Relaxed surfaces of S6Mg4Hf (C2/m)

Miller indices refer to the conventional cell with roughly a = 6.3 Å, b = 11.0 Å, c = 6.3 Å, beta = 109.5°. A slab's termination, or an adsorbate's site, needn't be the most stable one. Unless it was free, the lattice is the bulk crystal's, which may come from another functional.

A (110) slab (2 Hf, 8 Mg and 12 S atoms), relaxed in r2SCAN:
22
Lattice="6.3402 0 0 -1.1079 6.3006 0 0 0 24.6055" pbc="T T F"
S -0.165 3.198 7.477
Mg 4.22 1.921 8.201
S 2.232 0.421 8.314
Mg -0.868 5.12 8.879
S 3.114 3.822 9.256
Hf 1.027 2.295 9.449
S 5.415 0.775 9.999
Mg 2.088 5.785 10.592
S 0.049 4.16 10.957
Mg 4.155 2.994 11.484
S 2.181 1.46 11.763
S 3.051 4.841 12.842
Mg 1.077 3.307 13.122
S 5.183 2.141 13.649
Mg 3.144 0.516 14.013
S -0.183 5.525 14.606
Hf 4.205 4.005 15.157
S 2.118 2.478 15.349
Mg 6.1 1.181 15.726
S 3 5.879 16.291
Mg 1.012 4.379 16.405
S 5.397 3.103 17.129

A (110) slab with H2O added as an adsorbate (2 H, 2 Hf, 8 Mg, 1 O and 12 S atoms), relaxed in r2SCAN with the first 14 atoms held:
25
Lattice="6.3402 0 0 -1.1079 6.3006 0 0 0 24.6055" pbc="T T F"
S -0.165 3.198 6.227
Mg 4.22 1.921 6.951
S 2.232 0.421 7.064
Mg -0.868 5.12 7.629
S 3.114 3.822 8.006
Hf 1.027 2.295 8.199
S 5.415 0.775 8.749
Mg 2.088 5.785 9.342
S 0.049 4.16 9.707
Mg 4.155 2.994 10.234
S 2.181 1.46 10.513
S 3.051 4.841 11.592
Mg 1.077 3.307 11.872
S 5.183 2.141 12.399
Mg 3.158 0.552 12.752
S -0.183 5.5 13.172
Hf 4.223 4.022 13.852
S 2.11 2.55 14.133
Mg -0.146 1.156 14.521
S 3.043 5.928 15.019
Mg 0.927 4.588 15.141
S 5.404 3.158 15.864
O 1.153 0.236 16.157
H 1.891 0.873 16.165
H 0.725 0.265 17.021

A (110) slab with H2O added as an adsorbate (2 H, 2 Hf, 8 Mg, 1 O and 12 S atoms), relaxed in r2SCAN with the first 14 atoms held:
25
Lattice="6.3402 0 0 -1.1079 6.3006 0 0 0 24.6055" pbc="T T F"
S -0.165 3.198 6.227
Mg 4.22 1.921 6.951
S 2.232 0.421 7.064
Mg -0.868 5.12 7.629
S 3.114 3.822 8.006
Hf 1.027 2.295 8.199
S 5.415 0.775 8.749
Mg 2.088 5.785 9.342
S 0.049 4.16 9.707
Mg 4.155 2.994 10.234
S 2.181 1.46 10.513
S 3.051 4.841 11.592
Mg 1.077 3.307 11.872
S 5.183 2.141 12.399
Mg 3.126 0.516 12.784
S -0.122 5.468 13.469
Hf 4.198 4.018 13.88
S 2.088 2.476 14.077
Mg 6.101 1.163 14.455
S 3.033 5.901 15.005
Mg 1.049 4.305 15.369
S 5.287 3.044 15.911
H 2.951 3.684 17.011
O 1.997 3.815 17.162
H 1.671 2.997 17.552
